Relaxed structures: I41/amd TbAsO4(100) on P63/mmc MoTe2(0001)

1 cell of TbAsO4(100) on 4 of MoTe2(0001), with [001] along [1-100]; the film is strained by +0.4% and −2.8% in the plane and +1.2% along its normal. The learned potential PET-MAD placed the film on the substrate, for up to three pairs of terminations. DFT then relaxed up to 6 Å on each side of the interface, with the rest of the substrate held and the rest of the film rigid, and the same atoms of each slab alone.

The interface (12 As, 16 Mo, 48 O, 12 Tb and 32 Te atoms), relaxed in r2SCAN+rVV10:
120
Lattice="0 6.1415 0 -7.0916 0 0 0 0 61.44" pbc="T T F"
Te -5.324 1.024 6.826
Te -1.778 1.024 6.826
Te -3.551 4.094 6.826
Te -0.005 4.094 6.826
Mo -3.553 2.048 8.615
Mo -0.007 2.048 8.615
Mo -5.326 5.119 8.615
Mo -1.78 5.119 8.615
Te -5.325 1.024 10.409
Te -1.779 1.024 10.409
Te -3.552 4.094 10.409
Te -0.006 4.094 10.409
Te -3.546 2.047 13.887
Te 0 2.047 13.887
Te -5.319 5.118 13.887
Te -1.773 5.118 13.887
Mo -5.319 1.024 15.682
Mo -1.773 1.024 15.682
Mo -3.546 4.094 15.682
Mo 0 4.094 15.682
Te -3.546 2.047 17.477
Te 0 2.047 17.477
Te -5.319 5.118 17.477
Te -1.773 5.118 17.477
Te -5.319 1.024 21.006
Te -1.773 1.024 21.006
Te -3.546 4.094 21.006
Te 0 4.094 21.006
Mo -3.546 2.047 22.802
Mo 0 2.047 22.802
Mo -5.319 5.118 22.802
Mo -1.773 5.118 22.802
Te -5.319 1.024 24.597
Te -1.773 1.024 24.597
Te -3.546 4.094 24.597
Te 0 4.094 24.597
Te -7.077 1.999 28.093
Te -3.531 2.005 28.099
Te -5.301 5.071 28.093
Te -1.761 5.071 28.093
Mo -5.304 0.975 29.885
Mo -1.758 0.975 29.885
Mo -7.077 4.047 29.886
Mo -3.531 4.052 29.897
Te -7.077 1.99 31.683
Te -3.531 1.991 31.69
Te -5.314 5.075 31.67
Te -1.748 5.075 31.67
O -7.068 4.027 34.252
O -3.527 4.783 34.265
O -5.797 0.147 35.444
O -1.25 0.149 35.438
O -4.795 2.529 35.473
O -2.252 2.527 35.464
As -3.523 3.649 35.478
As -7.07 5.167 35.46
Tb -3.523 0.527 35.589
Tb -7.069 2.15 35.57
O -7.075 4.167 36.838
O -3.516 4.656 36.85
O -3.521 1.015 37.803
O -7.068 1.653 37.797
As -7.062 0.575 39.093
As -3.527 2.096 39.096
O -4.817 3.171 39.087
O -2.226 3.158 39.101
Tb -7.069 3.651 39.086
Tb -3.52 5.161 39.093
O -5.773 5.64 39.086
O -1.27 5.653 39.1
O -3.55 1.032 40.392
O -7.039 1.637 40.391
O -0.001 4.099 41.353
O -3.498 4.707 41.353
O -5.764 0.103 42.659
O -1.255 0.101 42.656
Tb -3.515 0.569 42.658
Tb -7.078 2.099 42.659
O -4.828 2.563 42.661
O -2.244 2.567 42.66
As -3.531 3.644 42.66
As -7.06 5.165 42.658
O -0.004 4.103 43.966
O -3.493 4.708 43.965
O -3.547 1.028 44.927
O -7.044 1.636 44.927
As -7.077 0.573 46.234
As -3.515 2.094 46.232
O -4.801 3.171 46.23
O -2.218 3.174 46.233
Tb -7.061 3.639 46.232
Tb -3.532 5.17 46.233
O -5.79 5.638 46.234
O -1.282 5.634 46.235
O -3.55 1.032 47.54
O -7.039 1.637 47.539
O -0.001 4.099 48.501
O -3.498 4.707 48.501
O -5.773 0.09 49.786
O -1.272 0.103 49.792
Tb -3.524 0.58 49.805
Tb -7.067 2.087 49.804
O -4.819 2.577 49.788
O -2.227 2.563 49.796
As -3.517 3.639 49.792
As -7.074 5.169 49.791
O -7.071 4.085 51.082
O -3.519 4.725 51.08
O -3.524 1.096 52.045
O -7.069 1.568 52.044
Tb -7.07 3.577 53.276
Tb -3.524 5.23 53.277
As -7.068 0.577 53.439
As -3.524 2.088 53.439
O -4.79 3.223 53.441
O -2.257 3.222 53.443
O -5.802 5.584 53.444
O -1.244 5.585 53.442
O -3.524 0.933 54.631
O -7.068 1.732 54.631

The strained slab of I41/amd TbAsO4(100) alone (12 As, 48 O and 12 Tb atoms), relaxed in r2SCAN+rVV10:
72
Lattice="0 6.1415 0 -7.0916 0 0 0 0 33.6" pbc="T T F"
O -7.061 3.981 6.595
O -3.519 4.771 6.596
O -5.796 0.119 7.79
O -1.239 0.12 7.784
O -4.784 2.492 7.791
O -2.25 2.49 7.784
As -3.517 3.624 7.792
As -7.064 5.128 7.792
Tb -7.063 2.125 7.95
Tb -3.517 0.486 7.95
O -7.069 4.146 9.19
O -3.511 4.607 9.191
O -3.517 0.984 10.16
O -7.064 1.627 10.159
O -4.813 3.141 11.441
Tb -7.065 3.624 11.438
Tb -3.516 5.128 11.439
O -5.768 5.612 11.442
As -7.058 0.544 11.451
As -3.523 2.067 11.451
O -2.222 3.129 11.456
O -1.268 5.624 11.456
O -3.546 1.004 12.745
O -7.035 1.609 12.745
O -7.089 4.07 13.707
O -3.494 4.679 13.706
O -5.76 0.075 15.013
O -1.252 0.072 15.009
Tb -3.511 0.54 15.012
Tb -7.074 2.07 15.013
O -4.824 2.535 15.014
O -2.24 2.539 15.014
As -3.527 3.616 15.014
As -7.057 5.136 15.011
O 0 4.074 16.319
O -3.49 4.68 16.319
O -3.543 0.999 17.281
O -7.04 1.608 17.28
As -7.073 0.545 18.587
As -3.511 2.066 18.585
O -4.798 3.143 18.583
O -2.214 3.146 18.587
Tb -7.057 3.611 18.586
Tb -3.529 5.141 18.587
O -5.786 5.61 18.588
O -1.278 5.606 18.588
O -3.546 1.004 19.893
O -7.035 1.609 19.893
O -7.089 4.07 20.855
O -3.494 4.679 20.854
O -5.769 0.062 22.14
O -1.268 0.074 22.146
O -4.815 2.549 22.142
As -3.513 3.61 22.146
As -7.07 5.141 22.145
Tb -3.52 0.552 22.159
Tb -7.063 2.059 22.158
O -2.223 2.535 22.15
O -7.067 4.057 23.435
O -3.515 4.696 23.434
O -3.52 1.067 24.399
O -7.065 1.54 24.398
Tb -7.066 3.548 25.63
Tb -3.52 5.202 25.631
As -7.065 0.549 25.793
As -3.52 2.059 25.793
O -4.786 3.194 25.795
O -2.253 3.193 25.797
O -5.799 5.555 25.797
O -1.24 5.557 25.796
O -3.52 0.905 26.985
O -7.064 1.704 26.984
